Relaxed structures: Fm-3m Rb2O(100) on P63mc ZnO(10-10)

3 cells of Rb2O(100) on 4 of ZnO(10-10), with [001] along [1-210]; the film is strained by +3.4% and −3.6% in the plane and +0.2% along its normal. The learned potential PET-MAD placed the film on the substrate, for up to three pairs of terminations. DFT then relaxed up to 6 Å on each side of the interface, with the rest of the substrate held and the rest of the film rigid, and the same atoms of each slab alone.

The interface (82 O, 36 Rb and 64 Zn atoms), relaxed in r2SCAN+rVV10:
182
Lattice="-6.4641 0 0 -3.232 -10.4037 0 0 0 56" pbc="T T F"
O -8.083 -7.187 6.662
O -4.851 -7.187 6.662
O -4.851 -1.985 6.662
O -1.619 -1.985 6.662
Zn -8.087 -5.376 6.985
Zn -4.855 -5.376 6.985
Zn -4.855 -0.174 6.985
Zn -1.623 -0.174 6.985
Zn -6.467 -7.796 7.463
Zn -3.235 -7.796 7.463
Zn -6.467 -2.594 7.463
Zn -3.235 -2.594 7.463
O -6.471 -9.76 7.59
O -3.239 -9.76 7.59
O -6.471 -4.558 7.59
O -3.239 -4.558 7.59
O -6.465 -7.169 9.42
O -3.233 -7.169 9.42
O -6.465 -1.967 9.42
O -3.233 -1.967 9.42
Zn -6.465 -5.21 9.492
Zn -3.233 -5.21 9.492
Zn -6.465 -0.008 9.492
Zn -3.233 -0.008 9.492
Zn -8.081 -7.779 10.337
Zn -4.849 -7.779 10.337
Zn -4.849 -2.577 10.337
Zn -1.617 -2.577 10.337
O -8.081 -9.759 10.369
O -4.849 -9.759 10.369
O -4.849 -4.558 10.369
O -1.617 -4.558 10.369
Zn -8.08 -10.402 12.223
Zn -4.848 -10.402 12.223
O -8.08 -7.175 12.223
O -4.848 -7.175 12.223
Zn -4.848 -5.2 12.223
Zn -1.616 -5.2 12.223
O -4.848 -1.974 12.223
O -1.616 -1.974 12.223
O -6.464 -9.776 13.156
O -3.232 -9.776 13.156
Zn -6.464 -7.801 13.156
Zn -3.232 -7.801 13.156
O -6.464 -4.574 13.156
O -3.232 -4.574 13.156
Zn -6.464 -2.599 13.156
Zn -3.232 -2.599 13.156
Zn -6.464 -10.402 15.022
Zn -3.232 -10.402 15.022
O -6.464 -7.175 15.022
O -3.232 -7.175 15.022
Zn -6.464 -5.2 15.022
Zn -3.232 -5.2 15.022
O -6.464 -1.974 15.022
O -3.232 -1.974 15.022
O -8.08 -9.776 15.955
O -4.848 -9.776 15.955
Zn -8.08 -7.801 15.955
Zn -4.848 -7.801 15.955
O -4.848 -4.574 15.955
O -1.616 -4.574 15.955
Zn -4.848 -2.599 15.955
Zn -1.616 -2.599 15.955
Zn -8.08 -10.402 17.821
Zn -4.848 -10.402 17.821
O -8.08 -7.175 17.821
O -4.848 -7.175 17.821
Zn -4.848 -5.2 17.821
Zn -1.616 -5.2 17.821
O -4.848 -1.974 17.821
O -1.616 -1.974 17.821
O -6.464 -9.776 18.754
O -3.232 -9.776 18.754
Zn -6.464 -7.801 18.754
Zn -3.232 -7.801 18.754
O -6.464 -4.574 18.754
O -3.232 -4.574 18.754
Zn -6.464 -2.599 18.754
Zn -3.232 -2.599 18.754
Zn -6.464 -10.402 20.62
Zn -3.232 -10.402 20.62
O -6.464 -7.175 20.62
O -3.232 -7.175 20.62
Zn -6.464 -5.2 20.62
Zn -3.232 -5.2 20.62
O -6.464 -1.974 20.62
O -3.232 -1.974 20.62
O -8.08 -9.776 21.553
O -4.848 -9.776 21.553
Zn -8.08 -7.801 21.553
Zn -4.848 -7.801 21.553
O -4.848 -4.574 21.553
O -1.616 -4.574 21.553
Zn -4.848 -2.599 21.553
Zn -1.616 -2.599 21.553
Zn -8.059 -10.388 23.417
Zn -4.864 -10.393 23.418
O -8.069 -7.174 23.434
O -4.856 -7.17 23.425
Zn -4.836 -5.194 23.416
Zn -1.622 -5.196 23.419
O -4.836 -1.966 23.42
O -1.624 -1.972 23.426
Zn -6.457 -2.631 24.242
O -3.229 -9.787 24.34
Zn -6.457 -7.841 24.301
Zn -3.236 -7.821 24.27
Zn -3.235 -2.638 24.285
O -6.462 -9.803 24.416
O -6.46 -4.595 24.376
O -3.231 -4.605 24.412
O -3.246 -7.229 26.216
Zn -6.446 -5.25 26.245
O -6.453 -2.029 26.182
O -3.235 -2.049 26.234
Zn -6.457 -0.06 26.198
O -6.448 -7.224 26.263
Zn -3.236 -5.266 26.316
Zn -3.227 -0.076 26.339
Zn -1.594 -2.874 26.738
Zn -8.088 -8.075 26.755
Zn -4.837 -8.097 26.841
Zn -4.865 -2.857 26.815
O -8.103 -9.883 27.166
O -4.81 -9.922 27.174
O -4.856 -4.677 27.249
O -1.595 -4.68 27.213
Rb -6.522 -6.074 29.431
Rb -6.393 -0.042 29.58
Rb -3.226 -3.78 29.673
O -4.742 -1.943 31.21
O -8.024 -5.189 31.333
O -4.566 -8.799 31.369
Rb -3.081 -0.13 32.374
Rb -3.038 -7.029 32.636
Rb -6.352 -3.562 32.662
Rb -6.273 -7.101 32.814
Rb -3.124 -3.537 32.944
Rb -6.287 -0.135 32.918
O -7.878 -8.8 34.495
O -4.687 -5.332 34.524
O -1.445 -1.853 34.529
Rb -6.278 -7.059 36.125
Rb -3.046 -7.059 36.125
Rb -6.278 -3.591 36.125
Rb -3.046 -3.591 36.125
Rb -6.278 -0.123 36.125
Rb -3.046 -0.123 36.125
O -4.662 -8.793 37.804
O -7.894 -5.325 37.804
O -4.662 -1.857 37.804
Rb -6.278 -7.059 39.484
Rb -3.046 -7.059 39.484
Rb -6.278 -3.591 39.484
Rb -3.046 -3.591 39.484
Rb -6.278 -0.123 39.484
Rb -3.046 -0.123 39.484
O -7.894 -8.793 41.163
O -4.662 -5.325 41.163
O -1.43 -1.857 41.163
Rb -6.278 -7.059 42.843
Rb -3.046 -7.059 42.843
Rb -6.278 -3.591 42.843
Rb -3.046 -3.591 42.843
Rb -6.278 -0.123 42.843
Rb -3.046 -0.123 42.843
O -4.666 -8.789 44.49
O -7.899 -5.321 44.49
O -4.666 -1.853 44.49
Rb -3.058 -7.047 46.025
Rb -6.29 -3.579 46.025
Rb -3.058 -0.112 46.025
Rb -6.293 -7.05 46.494
Rb -3.061 -3.582 46.494
Rb -6.293 -0.114 46.494
O -7.916 -8.774 47.862
O -4.684 -5.306 47.862
O -1.452 -1.838 47.862
Rb -3.089 -7.071 49.341
Rb -6.321 -3.603 49.341
Rb -3.089 -0.135 49.341

The strained slab of Fm-3m Rb2O(100) alone (18 O and 36 Rb atoms), relaxed in r2SCAN+rVV10:
54
Lattice="-6.4641 0 0 -3.232 -10.4037 0 0 0 33.6" pbc="T T F"
Rb -6.312 -7.168 6.989
Rb -3.077 -3.698 6.989
Rb -6.315 -0.236 6.989
O -4.649 -8.857 8.405
O -7.881 -5.388 8.406
O -4.649 -1.922 8.404
Rb -3.028 -7.118 9.796
Rb -6.259 -3.649 9.799
Rb -3.028 -0.183 9.798
Rb -6.257 -7.111 10.261
Rb -3.024 -3.644 10.26
Rb -6.256 -0.173 10.26
O -7.864 -8.854 11.769
O -4.632 -5.386 11.769
O -1.4 -1.918 11.768
Rb -6.245 -7.124 13.443
Rb -3.013 -7.124 13.443
Rb -6.245 -3.656 13.443
Rb -3.013 -3.656 13.443
Rb -6.245 -0.188 13.443
Rb -3.013 -0.188 13.443
O -4.629 -8.858 15.123
O -7.861 -5.39 15.123
O -4.629 -1.922 15.123
Rb -6.245 -7.124 16.802
Rb -3.013 -7.124 16.802
Rb -6.245 -3.656 16.802
Rb -3.013 -3.656 16.802
Rb -6.245 -0.188 16.802
Rb -3.013 -0.188 16.802
O -7.861 -8.858 18.481
O -4.629 -5.39 18.481
O -1.397 -1.922 18.481
Rb -6.245 -7.124 20.161
Rb -3.013 -7.124 20.161
Rb -6.245 -3.656 20.161
Rb -3.013 -3.656 20.161
Rb -6.245 -0.188 20.161
Rb -3.013 -0.188 20.161
O -4.633 -8.854 21.808
O -7.865 -5.386 21.808
O -4.633 -1.918 21.808
Rb -3.024 -7.113 23.343
Rb -6.256 -3.645 23.343
Rb -3.024 -0.177 23.343
Rb -6.259 -7.115 23.812
Rb -3.027 -3.647 23.812
Rb -6.259 -0.179 23.812
O -7.883 -8.839 25.18
O -4.651 -5.372 25.18
O -1.419 -1.904 25.18
Rb -3.055 -7.136 26.659
Rb -6.287 -3.668 26.659
Rb -3.055 -0.2 26.659
